Relaxed structures: P63/mmc Mg(0001) on I4/mmm NbPd3(112)

6 cells of Mg(0001) on 2 of NbPd3(112), with [1-100] along [1-10]; the film is strained by +3.0% and +1.3% in the plane and −1.0% along its normal. The learned potential PET-MAD placed the film on the substrate, for up to three pairs of terminations. DFT then relaxed up to 6 Å on each side of the interface, with the rest of the substrate held and the rest of the film rigid, and the same atoms of each slab alone.

The interface (Mg30Nb12Pd36), relaxed in r2SCAN+rVV10:
78
Lattice="0 5.5102 0 -9.7102 0 0 0 0 38.4" pbc="T T F"
Pd -7.815 0.001 7.216
Pd -2.959 0.001 7.216
Pd -5.422 1.378 7.279
Pd -0.567 1.378 7.279
Pd -5.422 4.139 7.283
Pd -0.567 4.139 7.283
Nb -7.787 2.757 7.447
Nb -2.932 2.757 7.447
Nb -6.27 5.51 9.446
Nb -1.415 5.51 9.446
Pd -8.681 1.377 9.548
Pd -3.825 1.377 9.548
Pd -6.232 2.754 9.532
Pd -1.377 2.754 9.532
Pd -8.679 4.133 9.549
Pd -3.824 4.133 9.549
Pd -9.545 0 11.797
Pd -4.69 0 11.797
Pd -7.118 1.378 11.797
Pd -2.263 1.378 11.797
Nb -9.545 2.755 11.797
Nb -4.69 2.755 11.797
Pd -7.118 4.133 11.797
Pd -2.263 4.133 11.797
Nb -3.146 0.007 14.013
Pd -0.702 1.382 14.049
Nb -8.001 5.504 14.015
Pd -5.568 1.381 14.06
Pd -7.98 2.757 14.055
Pd -3.123 2.753 14.051
Pd -5.56 4.129 14.051
Pd -0.712 4.129 14.06
Pd -1.611 0.022 16.284
Pd -8.856 1.383 16.311
Pd -4.027 1.396 16.32
Pd -8.882 4.116 16.325
Pd -4.002 4.129 16.304
Pd -6.468 5.491 16.291
Nb -1.557 2.725 16.38
Nb -6.417 2.783 16.384
Nb -0.043 0.024 18.426
Nb -4.89 5.479 18.417
Pd -7.203 1.373 18.536
Pd -2.35 4.135 18.518
Pd -2.532 1.344 18.651
Pd -4.87 2.852 18.738
Pd -7.387 4.163 18.659
Pd -0.019 2.642 18.754
Mg -7.959 1.292 20.94
Mg -1.337 1.418 20.934
Mg -6.182 4.098 20.933
Mg -3.095 4.212 20.919
Mg -4.587 1.416 20.981
Mg -9.429 4.071 20.99
Mg -6.27 2.277 23.519
Mg -2.981 2.294 23.519
Mg -7.84 5.019 23.544
Mg -4.632 5.035 23.529
Mg -1.396 5.037 23.503
Mg -9.478 2.265 23.552
Mg -7.861 1.379 26.093
Mg -4.624 1.379 26.093
Mg -1.387 1.379 26.093
Mg -9.479 4.134 26.093
Mg -6.242 4.134 26.093
Mg -3.006 4.134 26.093
Mg -9.478 2.282 28.665
Mg -6.241 2.282 28.665
Mg -3.004 2.282 28.665
Mg -7.86 5.037 28.665
Mg -4.623 5.037 28.665
Mg -1.386 5.037 28.665
Mg -7.861 1.38 31.252
Mg -4.624 1.38 31.252
Mg -1.387 1.38 31.252
Mg -9.479 4.135 31.252
Mg -6.242 4.135 31.252
Mg -3.006 4.135 31.252

The strained slab of P63/mmc Mg(0001) alone (Mg30), relaxed in r2SCAN+rVV10:
30
Lattice="0 5.5102 0 -9.7102 0 0 0 0 24" pbc="T T F"
Mg -7.882 1.379 6.844
Mg -4.645 1.379 6.845
Mg -1.41 1.38 6.845
Mg -9.5 4.134 6.844
Mg -6.263 4.135 6.847
Mg -3.028 4.134 6.846
Mg -9.5 2.273 9.431
Mg -6.262 2.27 9.43
Mg -3.027 2.273 9.432
Mg -7.882 5.026 9.431
Mg -4.643 5.027 9.431
Mg -1.407 5.028 9.43
Mg -7.882 1.376 11.998
Mg -4.646 1.376 11.998
Mg -1.409 1.376 11.998
Mg -9.501 4.131 11.998
Mg -6.264 4.131 11.998
Mg -3.027 4.131 11.998
Mg -9.499 2.28 14.569
Mg -6.263 2.28 14.569
Mg -3.026 2.28 14.569
Mg -7.881 5.035 14.569
Mg -4.644 5.035 14.569
Mg -1.408 5.035 14.569
Mg -7.882 1.378 17.156
Mg -4.645 1.378 17.156
Mg -1.409 1.378 17.156
Mg -9.5 4.133 17.156
Mg -6.264 4.133 17.156
Mg -3.027 4.133 17.156
